Relaxed surfaces of Sc5O7 (C2/m)

Miller indices refer to the conventional cell with roughly a = 10.1 Å, b = 3.0 Å, c = 8.9 Å, beta = 105.5°. A slab's termination, or an adsorbate's site, needn't be the most stable one. Unless it was free, the lattice is the bulk crystal's, which may come from another functional.

A (001) slab (14 O and 10 Sc atoms), relaxed in PBEsol with the first 10 atoms held:
24
Lattice="2.9838 0 0 -1.4919 5.0271 0 0 0 30.8532" pbc="T T F"
O 1.492 1.56 12.35
Sc 0 0.106 12.862
O 0 3.839 13.578
Sc 1.492 2.545 14.294
O 0 1.092 14.806
O 1.492 3.607 16.047
Sc 1.492 0.061 16.249
O 0 1.194 17.422
Sc 1.492 2.651 17.877
O 0 4.108 18.331
O 0 1.169 7.46
Sc 1.492 2.393 7.916
O 0 3.727 8.588
Sc 0 0.065 9.21
O 1.492 1.537 9.775
Sc 0 2.595 11.041
O 1.492 4.1 11.061
Sc 0 0.221 19.487
O 1.492 1.697 19.715
O 0 4.199 20.917
Sc 1.492 2.753 21.514
O 0 1.454 22.222
Sc 1.492 0.06 22.773
O 1.492 3.891 23.242

A (101) slab (28 O and 20 Sc atoms), relaxed in PBEsol:
48
Lattice="2.9838 0 0 0 15.1135 0 0 0 25.8838" pbc="T T F"
O 0 9.686 7.673
O 1.492 12.809 7.683
O 1.492 0.504 8.179
Sc 1.492 10.888 8.344
O 1.492 3.44 8.377
Sc 0 1.86 8.521
Sc 0 13.798 8.579
Sc 0 4.88 8.857
O 1.492 6.477 8.924
Sc 0 8.143 8.974
O 0 11.85 9.734
O 1.492 9.27 9.762
O 1.492 14.108 10.329
O 0 1.831 10.526
O 0 4.612 10.87
O 0 7.544 11.301
Sc 1.492 12.141 11.266
Sc 1.492 6.079 11.431
Sc 0 15.055 11.493
Sc 1.492 2.888 11.613
Sc 1.492 9.012 11.728
O 0 10.524 12.06
O 0 13.203 12.449
O 1.492 0.915 12.702
O 0 3.22 13.182
O 1.492 6.045 13.434
O 1.492 8.724 13.823
Sc 0 10.236 14.156
Sc 0 1.247 14.271
Sc 1.492 4.193 14.391
Sc 0 13.169 14.453
Sc 0 7.107 14.618
O 1.492 11.704 14.582
O 1.492 14.636 15.014
O 1.492 2.303 15.358
O 0 5.14 15.555
O 1.492 7.398 16.15
O 0 9.978 16.122
Sc 1.492 11.106 16.91
O 0 12.771 16.96
Sc 1.492 14.368 17.027
Sc 1.492 5.45 17.304
Sc 1.492 2.275 17.363
O 0 0.695 17.507
Sc 0 8.36 17.54
O 0 3.63 17.705
O 0 6.439 18.201
O 1.492 9.562 18.211

A (31-1) slab (35 O and 25 Sc atoms), relaxed in PBEsol:
60
Lattice="6.7307 0 0 2.9721 8.6214 0 0 0 25.3312" pbc="T T F"
O 4.043 1.954 7.365
Sc 2.021 1.953 7.885
O 6.853 3.247 8.032
O 6.902 0.633 8.087
Sc 4.8 3.712 8.068
Sc 4.786 0.258 8.219
O 2.725 4.171 8.171
Sc 7.613 5.13 8.439
O 5.678 8.54 8.434
O 5.461 5.661 8.515
O 8.521 6.996 8.739
Sc 3.902 7.47 8.822
Sc 6.639 1.943 9.847
O 2.022 2.143 9.845
O 4.882 3.383 10.114
O 4.866 0.759 10.203
Sc 2.84 3.973 10.279
O 7.617 4.742 10.42
Sc 2.805 0.349 10.497
Sc 5.617 5.409 10.627
O 3.68 8.493 10.631
O 3.549 5.906 10.77
Sc 8.572 7.317 11.028
O 6.466 7.179 11.188
O 6.768 2.288 11.913
Sc 4.667 2.099 12.062
O 2.936 3.56 12.378
Sc 7.576 4.09 12.447
O 2.866 0.952 12.543
Sc 0.779 0.503 12.666
O 5.63 4.814 12.666
O 5.422 0.054 12.789
Sc 3.684 5.538 12.884
O 8.324 6.067 12.954
Sc 6.593 7.528 13.269
O 4.492 7.339 13.418
O 4.794 2.448 14.144
Sc 2.688 2.311 14.303
O 7.711 3.722 14.561
O 0.849 1.134 14.7
Sc 5.643 4.218 14.705
Sc 5.483 0.656 14.835
O 3.643 4.885 14.911
O 3.421 0.247 15.128
Sc 8.42 5.655 15.052
O 6.378 6.244 15.217
O 9.238 7.484 15.486
Sc 4.621 7.684 15.484
Sc 7.358 2.158 16.509
O 2.739 2.631 16.592
O 5.799 3.966 16.817
O 5.582 1.088 16.897
Sc 3.647 4.497 16.892
Sc 3.502 0.748 17.112
O 1.386 0.373 17.244
O 8.535 5.457 17.16
Sc 6.459 5.915 17.263
O 4.407 6.38 17.299
Sc 9.239 7.675 17.446
O 7.217 7.673 17.966

A (20-3) slab (56 O and 40 Sc atoms), relaxed in PBEsol:
96
Lattice="5.9675 0 0 1.4919 15.3405 0 0 0 26.1689" pbc="T T F"
O 4.477 1.914 7.819
O 1.483 14.243 7.835
O 4.485 14.247 7.827
O 2.996 11.227 8.011
O 5.961 11.204 7.99
O 2.993 8.335 8.439
O 5.952 8.327 8.438
Sc 2.987 13.205 8.607
Sc 5.964 13.157 8.58
Sc 3.037 0.754 8.659
Sc 5.915 0.751 8.666
O 2.988 5.388 8.788
O 5.96 5.388 8.792
Sc 1.489 7.004 8.841
Sc 4.476 10.095 8.772
Sc 1.5 10.161 8.793
Sc 4.476 3.62 8.942
Sc 4.474 6.93 8.863
Sc 1.492 3.997 9.293
O 2.936 2.631 9.774
O 6.015 2.63 9.775
O 1.489 12.418 10.037
O 2.984 15.268 9.989
O 5.967 15.27 10.007
O 4.481 12.467 10.061
O 2.987 9.956 10.508
O 5.966 9.956 10.506
O 1.491 7.135 10.863
O 4.474 7.134 10.873
O 1.491 4.381 11.344
O 4.475 4.375 11.36
Sc 2.986 11.929 11.41
Sc 5.967 11.933 11.412
Sc 4.469 15.182 11.648
Sc 1.492 9.056 11.715
Sc 4.477 9.059 11.714
Sc 1.498 15.192 11.67
Sc 2.997 2.873 11.825
Sc 5.953 2.875 11.823
Sc 2.997 5.925 11.836
Sc 5.952 5.925 11.836
O 4.474 1.432 12.15
O 1.493 1.435 12.171
O 2.982 13.777 12.294
O 5.97 13.78 12.294
O 1.493 10.991 12.691
O 4.476 10.983 12.683
O 2.984 8.438 13.084
O 5.967 8.439 13.085
O 1.491 5.886 13.478
O 4.475 5.894 13.486
O 2.981 3.097 13.875
O 5.97 3.1 13.875
O 2.986 0.104 14.019
O 5.966 0.102 13.998
Sc 2.999 10.952 14.333
Sc 5.954 10.952 14.333
Sc 2.999 14.002 14.346
Sc 5.954 14.004 14.344
Sc 1.486 1.685 14.499
Sc 4.483 1.695 14.521
Sc 1.492 7.821 14.454
Sc 4.475 7.818 14.455
Sc 2.984 4.944 14.756
Sc 5.966 4.948 14.759
O 1.492 12.496 14.825
O 4.476 12.502 14.808
O 1.492 9.742 15.306
O 4.477 9.743 15.295
O 2.986 6.921 15.663
O 5.964 6.921 15.661
O 4.471 4.41 16.108
O 1.495 4.46 16.131
O 2.985 1.607 16.162
O 5.967 1.609 16.18
O 2.936 14.247 16.393
O 6.015 14.246 16.395
Sc 1.492 12.88 16.876
Sc 4.476 13.257 17.227
Sc 1.495 9.873 17.328
Sc 4.478 9.947 17.306
Sc 1.484 6.716 17.376
Sc 4.476 6.782 17.396
O 2.991 11.489 17.377
O 5.963 11.489 17.381
Sc 1.545 0.785 17.503
Sc 4.422 0.782 17.51
Sc 2.987 3.72 17.589
Sc 5.964 3.672 17.562
O 5.958 8.542 17.73
O 2.999 8.55 17.731
O 5.955 5.65 18.158
O 2.99 5.673 18.179
O 1.501 2.634 18.334
O 4.467 2.63 18.342
O 4.474 14.963 18.35
